Relaxed crystal structures

Ag2HgGeTe3S (Cm), relaxed in HSE06+D3:
{"group": "Cm", "cell": {"a": 8.514, "b": 8.674, "c": 7.37, "beta": 124.63}, "sites": [["Ag", "4b", 0, 0.2177, 0], ["Hg", "2a", 0.4529, 0, 0.5248], ["Ge", "2a", 0.9683, 0, 0.5414], ["Te", "2a", 0.3384, 0, 0.8103], ["Te", "4b", 0.3813, 0.2679, 0.2832], ["S", "2a", 0.8485, 0, 0.7406]]}

Cu2In2Te3S (C2), relaxed in HSE06+D3:
{"group": "C2", "cell": {"a": 13.332, "b": 5.964, "c": 5.983, "beta": 116.34}, "sites": [["Cu", "4c", 0.1128, 0, 0.8344], ["In", "4c", 0.1207, 0.4578, 0.3838], ["Te", "2a", 0, 0.7544, 0], ["Te", "4c", 0.2492, 0.724, 0.7854], ["S", "2b", 0, 0.2108, 0.5]]}

CuAlTeS (Cc), relaxed in HSE06+D3:
{"group": "Cc", "cell": {"a": 7.925, "b": 7.925, "c": 6.733, "beta": 124.72}, "sites": [["Cu", "4a", 0, 0.1514, 0], ["Al", "4a", 0.0443, 0.3933, 0.498], ["Te", "4a", 0.1493, 0.1215, 0.7493], ["S", "4a", 0.1495, 0.3807, 0.2489]]}

CuInTeS (Cc), relaxed in HSE06+D3:
{"group": "Cc", "cell": {"a": 8.199, "b": 8.199, "c": 7.106, "beta": 125.03}, "sites": [["Cu", "4a", 0, 0.1532, 0], ["In", "4a", 0.041, 0.3884, 0.4994], ["Te", "4a", 0.1319, 0.1077, 0.751], ["S", "4a", 0.1597, 0.3657, 0.2491]]}

Ag2Al2Te3S (C2), relaxed in HSE06+D3:
{"group": "C2", "cell": {"a": 12.761, "b": 6.206, "c": 6.056, "beta": 116.84}, "sites": [["Ag", "4c", 0.1122, 0, 0.8336], ["Al", "4c", 0.1184, 0.4639, 0.3852], ["Te", "2a", 0, 0.701, 0], ["Te", "4c", 0.2481, 0.2207, 0.2647], ["S", "2b", 0, 0.2737, 0.5]]}

Cu2ZnSiTe2S2 (C2), relaxed in HSE06+D3:
{"group": "C2", "cell": {"a": 12.299, "b": 5.533, "c": 5.502, "beta": 115.2}, "sites": [["Cu", "4c", 0.2493, 0, 0.3084], ["Zn", "2a", 0, 0.4781, 0], ["Si", "2b", 0, 0.0397, 0.5], ["Te", "4c", 0.1336, 0.7712, 0.8695], ["S", "4c", 0.117, 0.246, 0.3806]]}

Cu2ZnSiTe2S2 (P1), relaxed in HSE06+D3:
{"group": "P1", "cell": {"a": 6.673, "b": 5.579, "c": 5.555, "alpha": 90.04, "beta": 113.2, "gamma": 65.45}, "sites": [["Cu", "1a", 0.4986, 0.7507, 0.3084], ["Zn", "1a", 0.5009, 0.2507, 0.7082], ["Cu", "1a", -0.0004, 0.4617, 0], ["Si", "1a", -0.0001, 0.0375, 0.5007], ["Te", "1a", 0.2516, 0.6436, 0.8768], ["Te", "1a", 0.7471, 0.8829, 0.1382], ["S", "1a", 0.2321, 0.1288, 0.378], ["S", "1a", 0.7671, 0.3644, 0.6198]]}
